Relaxed structures: P63/mmc La(0001) on P63/mmc GaSe(0001)

1 cell of La(0001) on 1 of GaSe(0001), with [2-1-10] along [11-20]; the film is strained by +0.2% and +0.2% in the plane and −0.1% along its normal. The learned potential PET-MAD placed the film on the substrate, for up to three pairs of terminations. DFT then relaxed up to 6 Å on each side of the interface, with the rest of the substrate held and the rest of the film rigid, and the same atoms of each slab alone.

The interface (6 Ga, 4 La and 6 Se atoms), relaxed in r2SCAN+rVV10:
16
Lattice="3.7575 0 0 -1.8787 3.2541 0 0 0 46.08" pbc="T T F"
Se -0.001 2.173 7.09
Ga 1.877 1.087 8.254
Ga 1.88 1.085 10.694
Se 0 2.169 11.856
Se 1.879 1.085 15.115
Ga 0 2.169 16.275
Ga 0 2.169 18.708
Se 1.879 1.085 19.868
Se 0 2.169 23.127
Ga 1.879 1.071 24.343
Ga 0.007 0.464 26.292
Se 0.017 2.481 27.946
La 1.901 1.379 30.09
La 0.063 2.433 33.086
La 2.029 1.329 36.103
La 0.142 0.25 38.868

The slab of P63/mmc GaSe(0001) alone (6 Ga and 6 Se atoms), relaxed in r2SCAN+rVV10:
12
Lattice="3.7575 0 0 -1.8787 3.2541 0 0 0 34.56" pbc="T T F"
Se -0.001 2.173 6.878
Ga 1.877 1.087 8.042
Ga 1.88 1.085 10.482
Se 0 2.169 11.644
Se 1.879 1.085 14.903
Ga 0 2.169 16.063
Ga 0 2.169 18.496
Se 1.879 1.085 19.656
Se 0 2.169 22.915
Ga 1.879 1.084 24.073
Ga 1.881 1.081 26.506
Se 0.003 2.165 27.663

The strained slab of P63/mmc La(0001) alone (4 La atoms), relaxed in r2SCAN+rVV10:
4
Lattice="3.7575 0 0 -1.8787 3.2541 0 0 0 22.4" pbc="T T F"
La 0.474 1.133 6.819
La 2.303 2.248 9.679
La 0.457 1.148 12.742
La 2.327 0.069 15.507
